Relaxed structures from a DFT study of interstitial O next to interstitial O in Al2O3 (R-3c)

They can include metastable forms, forms that only their symmetry keeps from distorting, and reference structures, such as a clean host or a free molecule. Many lattices were held, and may come from another functional. Learned potentials proposed many of the starting structures, and made any amorphous part.

A supercell with the defect (76 Al and 116 O atoms, charge +2, net moment 2 μB), relaxed in HSE06:
192
Lattice="4.7596 10.9917 -4.3321 7.1393 -9.6178 -4.3321 -11.8989 -1.374 -4.3321" pbc="T T T"
Al 0.018 -0.009 -11.116
Al 0.022 -2.794 -10.614
Al -2.377 1.423 -10.635
Al 2.392 1.359 -10.599
O -3.137 -5.409 -9.764
O -0.921 -4.179 -9.789
O -3.07 -2.861 -9.769
O -0.68 -1.281 -9.777
O 1.48 -0.022 -9.755
O 6.227 -0.006 -9.753
O -3.367 0.057 -9.802
O 4.035 1.249 -9.755
O -0.714 1.263 -9.783
O -3.109 2.876 -9.764
O 1.651 -2.873 -9.743
O 4.04 -1.272 -9.74
O 1.656 2.836 -9.749
O -0.927 4.085 -9.745
O -3.111 5.379 -9.75
Al -2.357 -1.274 -9.257
Al -4.793 -5.526 -8.903
Al 0.02 -5.525 -8.913
Al 2.405 -1.404 -8.907
Al 7.136 -1.385 -8.908
Al 0.009 2.739 -8.902
Al 4.761 2.74 -8.922
Al -4.754 2.855 -8.917
Al -2.414 6.846 -8.875
Al -4.915 0.254 -8.555
Al -2.405 -4.279 -8.497
Al 0.111 0.01 -8.47
Al -4.757 -8.268 -8.433
Al 2.401 -4.143 -8.428
Al 4.756 -0.004 -8.43
Al 9.522 -0.006 -8.437
Al -2.37 4.131 -8.428
Al 2.38 4.097 -8.421
Al -4.757 8.242 -8.426
O -4.279 -1.952 -7.886
O -1.625 0.173 -7.835
O -3.831 -9.635 -7.592
O -6.415 -8.358 -7.596
O -1.646 -8.38 -7.586
O -4.026 -6.809 -7.576
O 0.739 -6.783 -7.59
O -1.442 -5.55 -7.594
O -6.218 -5.511 -7.582
O 3.317 -5.507 -7.584
O -4.018 -4.335 -7.553
O 0.775 -4.281 -7.565
O 5.494 -4.235 -7.575
O -1.395 -3.004 -7.58
O 3.109 -2.641 -7.579
O 7.865 -2.632 -7.579
O 0.913 -1.385 -7.566
O 5.683 -1.372 -7.58
O 10.443 -1.373 -7.585
O -6.464 -0.081 -7.621
O 3.108 -0.118 -7.581
O 7.876 -0.111 -7.581
O 0.749 1.486 -7.591
O 5.475 1.498 -7.612
O 10.241 1.472 -7.573
O -4.044 1.593 -7.61
O 3.299 2.742 -7.587
O -6.232 2.765 -7.586
O -1.45 2.765 -7.581
O 8.06 2.755 -7.614
O -4.029 4.05 -7.594
O 0.73 4 -7.581
O 5.474 4.021 -7.603
O -6.409 5.605 -7.589
O -1.658 5.596 -7.562
O 3.105 5.594 -7.573
O 0.927 6.848 -7.556
O -3.84 6.872 -7.573
O -6.405 8.121 -7.594
O -1.657 8.113 -7.56
O -4.027 9.718 -7.581
O -6.475 -2.682 -7.534
O -2.092 -1.814 -7.505
O -4.074 -0.775 -7.338
Al 9.525 -2.762 -6.786
Al 7.115 1.389 -6.823
Al -7.154 -6.867 -6.747
Al -2.365 -6.911 -6.738
Al 2.387 -6.876 -6.745
Al 0.175 -2.817 -6.656
Al 4.765 -2.754 -6.743
Al -7.161 1.386 -6.738
Al 2.387 1.376 -6.736
Al -2.407 1.471 -6.716
Al -4.755 5.503 -6.74
Al -0.005 5.474 -6.726
Al 4.76 5.497 -6.741
Al -2.385 9.607 -6.735
Al -4.911 -3.012 -6.593
Al 2.378 -9.615 -6.251
Al -4.736 -5.611 -6.251
Al 0.01 -5.533 -6.253
Al 4.76 -5.501 -6.261
Al -7.157 -1.38 -6.252
Al 2.416 -1.352 -6.254
Al 7.118 -1.36 -6.266
Al -9.527 2.728 -6.27
Al 0.011 2.745 -6.254
Al -4.781 2.764 -6.269
Al 4.726 2.776 -6.288
Al 7.139 6.883 -6.26
Al -2.375 6.857 -6.241
Al 2.369 6.856 -6.238
Al -2.394 -1.396 -5.74
O 6.367 0.187 -5.468
O 6.384 2.748 -5.476
O 4.031 -9.737 -5.421
O 1.65 -8.136 -5.424
O 6.407 -8.147 -5.42
O -0.921 -6.891 -5.423
O 3.838 -6.873 -5.43
O -3.094 -5.644 -5.407
O 1.661 -5.615 -5.418
O 6.405 -5.624 -5.416
O -0.685 -4.039 -5.368
O 4.04 -4.012 -5.416
O -8.062 -2.758 -5.403
O -3.336 -2.828 -5.387
O 1.505 -2.743 -5.391
O 6.227 -2.733 -5.397
O -5.498 -1.557 -5.394
O -10.241 -1.489 -5.417
O -0.682 -1.502 -5.38
O 4.044 -1.485 -5.416
O -7.864 0.102 -5.417
O 1.659 0.111 -5.415
O -3.098 0.157 -5.369
O -10.443 1.36 -5.421
O -5.679 1.357 -5.434
O -0.926 1.359 -5.43
O 3.83 1.386 -5.429
O -7.872 2.62 -5.421
O -3.118 2.647 -5.414
O 1.649 2.631 -5.416
O -5.482 4.23 -5.419
O -0.727 4.223 -5.411
O 4.019 4.245 -5.423
O -3.301 5.493 -5.406
O 1.45 5.488 -5.407
O 6.202 5.53 -5.423
O -0.728 6.749 -5.407
O 4.021 6.767 -5.419
O 1.65 8.353 -5.415
O 6.413 8.358 -5.418
O 3.838 9.616 -5.418
O -5.503 -4.13 -5.348
Al 4.752 -8.241 -4.597
Al 2.397 -4.143 -4.563
Al -9.515 -0.009 -4.579
Al -4.806 -0.006 -4.555
Al 4.738 0.01 -4.584
Al -2.372 4.126 -4.571
Al 2.373 4.117 -4.578
Al 4.768 8.243 -4.584
Al -2.354 -4.194 -4.539
Al 0.036 0.024 -4.548
Al 2.369 -6.866 -4.106
Al 4.739 -2.765 -4.1
Al -7.146 1.361 -4.095
Al -2.378 1.393 -4.056
Al 2.386 1.381 -4.09
Al 0.002 5.49 -4.085
Al 4.742 5.5 -4.098
Al -4.776 -2.781 -4.005
Al 0.023 -2.764 -4.033
O 3.105 -5.388 -3.256
O -1.659 -2.854 -3.264
O -4.009 -1.276 -3.27
O -6.214 -0.018 -3.257
O -1.46 -0.015 -3.263
O 3.297 -0.001 -3.253
O 0.729 1.259 -3.252
O 3.098 2.862 -3.252
O 3.097 5.374 -3.264
O 0.932 -4.126 -3.238
O 3.105 -2.869 -3.247
O 0.736 -1.263 -3.236
O -4.035 1.25 -3.246
O -1.643 2.858 -3.25
O 0.918 4.115 -3.248
Al -2.373 -1.378 -2.379
Al 2.388 -1.377 -2.403
Al 0.003 2.745 -2.407
Al 0.012 -0.006 -1.916
